Relaxed crystal structures

K2Se2O7 (C2), relaxed in r2SCAN:
{"group": "C2", "cell": {"a": 7.624, "b": 10.509, "c": 5.254, "beta": 101.09}, "sites": [["K", "2a", 0, 0.285, 0], ["K", "2a", 0, 0.6758, 0], ["Se", "4c", 0.2046, -0.0043, 0.4262], ["O", "2b", 0, 0.0597, 0.5], ["O", "4c", 0.3365, 0.9803, 0.7054], ["O", "4c", 0.2493, 0.1156, 0.2562], ["O", "4c", 0.1664, 0.8635, 0.2693]]}

K2Se2O7 (P1), relaxed in r2SCAN:
{"group": "P1", "cell": {"a": 5.588, "b": 7.196, "c": 5.311, "alpha": 106.33, "beta": 91.11, "gamma": 111.06}, "sites": [["K", "1a", 0.69, 0.3, 0.96], ["K", "1a", 0.3857, 0.7896, 1.1606], ["Se", "1a", 0.1431, 0.1984, 0.4913], ["Se", "1a", 0.8528, 0.782, 0.641], ["O", "1a", 0.1478, -0.0149, 0.6116], ["O", "1a", 0.3135, 0.399, 0.7395], ["O", "1a", -0.1568, 0.1683, 0.4354], ["O", "1a", 0.2832, 1.1594, 0.2292], ["O", "1a", 0.7326, 0.6505, 0.3351], ["O", "1a", 0.9685, 0.664, 0.797], ["O", "1a", 0.6778, 0.901, 0.7977]]}

Tl2Se2O7 (P1), relaxed in r2SCAN:
{"group": "P1", "cell": {"a": 5.688, "b": 7.459, "c": 5.43, "alpha": 106.03, "beta": 90.05, "gamma": 113.94}, "sites": [["Tl", "1a", 0.69, 0.3, 0.96], ["Tl", "1a", 0.3609, 0.7626, 0.1405], ["Se", "1a", 0.1412, 0.1857, 0.4805], ["Se", "1a", 0.8397, 0.7733, 0.6259], ["O", "1a", 0.136, 0.9925, 0.6274], ["O", "1a", 0.3283, 0.3919, 0.7074], ["O", "1a", 0.8439, 0.1543, 0.4307], ["O", "1a", 0.2716, 0.1348, 0.22], ["O", "1a", 0.7344, 0.6589, 0.32], ["O", "1a", 0.9527, 0.6535, 0.7633], ["O", "1a", 0.6549, 0.87, 0.7839]]}

Rb2Se2O7 (P1), relaxed in r2SCAN:
{"group": "P1", "cell": {"a": 5.761, "b": 7.487, "c": 5.426, "alpha": 105.6, "beta": 90.66, "gamma": 111.06}, "sites": [["Rb", "1a", 0.69, 0.3, 0.96], ["Rb", "1a", 0.3721, 0.7852, 0.1729], ["Se", "1a", 0.1382, 0.2018, 0.5186], ["Se", "1a", 0.8454, 0.7873, 0.6345], ["O", "1a", 0.1295, 1.001, 0.6533], ["O", "1a", 0.2621, 0.3928, 0.7713], ["O", "1a", 0.853, 0.16, 0.4161], ["O", "1a", 0.3208, 0.1812, 0.298], ["O", "1a", 0.7804, 0.6713, 0.3286], ["O", "1a", 0.9439, 0.677, 0.8049], ["O", "1a", 0.6391, 0.8775, 0.7503]]}

Cs2Se2O7 (P1), relaxed in r2SCAN:
{"group": "P1", "cell": {"a": 6.061, "b": 7.792, "c": 5.594, "alpha": 104.74, "beta": 90.57, "gamma": 111.42}, "sites": [["Cs", "1a", 0.69, 0.3, 0.96], ["Cs", "1a", 0.3745, 0.7799, 0.1749], ["Se", "1a", 0.1414, 0.1971, 0.5333], ["Se", "1a", 0.8522, 0.7926, 0.6356], ["O", "1a", 0.1216, 0.0038, 0.6711], ["O", "1a", 0.2282, 0.3786, 0.78], ["O", "1a", 0.879, 0.1469, 0.3991], ["O", "1a", 0.3469, 0.1925, 0.3523], ["O", "1a", 0.8107, 0.6842, 0.3406], ["O", "1a", 0.9361, 0.6878, 0.8116], ["O", "1a", 0.6447, 0.8702, 0.73]]}

Cd2(SeO3)(SeO4) (Cm), relaxed in r2SCANh:
{"group": "Cm", "cell": {"a": 9.252, "b": 5.555, "c": 6.76, "beta": 89.28}, "sites": [["Cd", "2a", 0, 0, 0.263], ["Cd", "2a", 0.0077, 0, 0.7326], ["Se", "2a", 0.659, 0, 0.002], ["Se", "2a", 0.3461, 0, 0.5996], ["O", "2a", 0.7533, 0, 0.2013], ["O", "2a", 0.7566, 0, 0.8005], ["O", "4b", 0.0522, 0.2581, -0.0011], ["O", "2a", 0.184, 0, 0.4906], ["O", "4b", 0.9362, 0.2655, 0.5006]]}

Hg2S2O7 (P2), relaxed in r2SCAN:
{"group": "P2", "cell": {"a": 7.18, "b": 4.626, "c": 6.22, "beta": 93.42}, "sites": [["Hg", "2e", 0.427, 0.58, 0.6801], ["S", "2e", 0.2054, 0.1634, 0.9937], ["O", "1a", 0, 0.3131, 0], ["O", "2e", 0.2074, 1.0001, 0.7958], ["O", "2e", 0.2448, 1.0137, 0.1927], ["O", "2e", 0.3136, 0.4366, 0.9835]]}

Hg2S2O7 (C2), relaxed in r2SCAN:
{"group": "C2", "cell": {"a": 13.49, "b": 4.769, "c": 8.959, "beta": 128.66}, "sites": [["Hg", "4c", 0.0674, 0, 0.6807], ["S", "4c", 0.105, 0.5991, 0.9944], ["O", "2a", 0, 0.7604, 0], ["O", "4c", 0.0334, 0.4246, 0.8257], ["O", "4c", 0.1623, 0.8467, 0.975], ["O", "4c", 0.1935, 0.4638, 0.1762]]}

Zn2(SeO3)(SeO4) (P1), relaxed in r2SCAN:
{"group": "P1", "cell": {"a": 4.904, "b": 5.517, "c": 6.661, "alpha": 91.96, "beta": 86.54, "gamma": 120.11}, "sites": [["Zn", "1a", 0.629, 0.321, 0.181], ["Zn", "1a", 0.2739, 0.7161, 0.9309], ["Se", "1a", 0.0018, 0.0734, 0.8354], ["Se", "1a", 0.3286, 0.7165, 0.4062], ["O", "1a", 0.3126, 0.0925, -0.0417], ["O", "1a", 0.954, 0.3204, -0.032], ["O", "1a", 0.6986, 0.7719, -0.0653], ["O", "1a", 0.6303, 1.0347, 0.3654], ["O", "1a", 1.0653, 0.6755, 0.2435], ["O", "1a", 0.4216, 0.4695, 0.3755], ["O", "1a", 0.1695, 0.6885, 0.6335]]}

Cs2Se2O7 (C2/c), relaxed in r2SCAN:
{"group": "C2/c", "cell": {"a": 13.613, "b": 8.167, "c": 8.192, "beta": 93.97}, "sites": [["Cs", "8f", 0.1446, 0.1444, 0.3533], ["Se", "8f", 0.1021, 0.3267, 0.856], ["O", "4e", 0, 0.566, 0.25], ["O", "8f", 0.0569, 0.2181, 0.9986], ["O", "8f", 0.1499, 0.213, 0.7196], ["O", "8f", 0.1707, 0.479, 0.918]]}

Cs2Se2O7 (P21), relaxed in r2SCAN:
{"group": "P2_1", "cell": {"a": 5.402, "b": 6.343, "c": 13.834, "beta": 112.75}, "sites": [["Cs", "2a", 0.1517, 0, 0.1189], ["Cs", "2a", 0.4996, 0.1803, 0.595], ["Se", "2a", 0.1489, 0.6999, 0.6543], ["Se", "2a", 0.3281, -0.0258, 0.8676], ["O", "2a", 0.0192, 0.4106, 0.3979], ["O", "2a", 0.0422, 0.0261, 0.8753], ["O", "2a", 0.0262, -0.0142, 0.3665], ["O", "2a", 0.4303, 0.6768, 0.6381], ["O", "2a", 0.2576, 0.7252, 0.7948], ["O", "2a", 0.4433, 0.3905, 0.0239], ["O", "2a", 0.4254, 0.1394, 0.801]]}

Cs2Se2O7 (P1), relaxed in r2SCAN:
{"group": "P1", "cell": {"a": 5.842, "b": 5.823, "c": 7.941, "alpha": 102.09, "beta": 108.83, "gamma": 89.58}, "sites": [["Cs", "1a", 0.689, 0.67, 0.28], ["Cs", "1a", 0.3713, 0.1565, 0.7746], ["Se", "1a", 0.1785, 0.1061, 0.2544], ["Se", "1a", 0.9457, 0.7409, 0.8763], ["O", "1a", 0.9228, -0.0097, 0.0515], ["O", "1a", 0.3872, 0.1926, 0.1838], ["O", "1a", 0.7926, 0.5286, 0.9023], ["O", "1a", 0.2464, 0.8872, 0.3552], ["O", "1a", 0.2316, 0.7018, 0.9147], ["O", "1a", 0.0581, 0.3106, 0.363], ["O", "1a", 0.8172, 0.844, 0.6964]]}
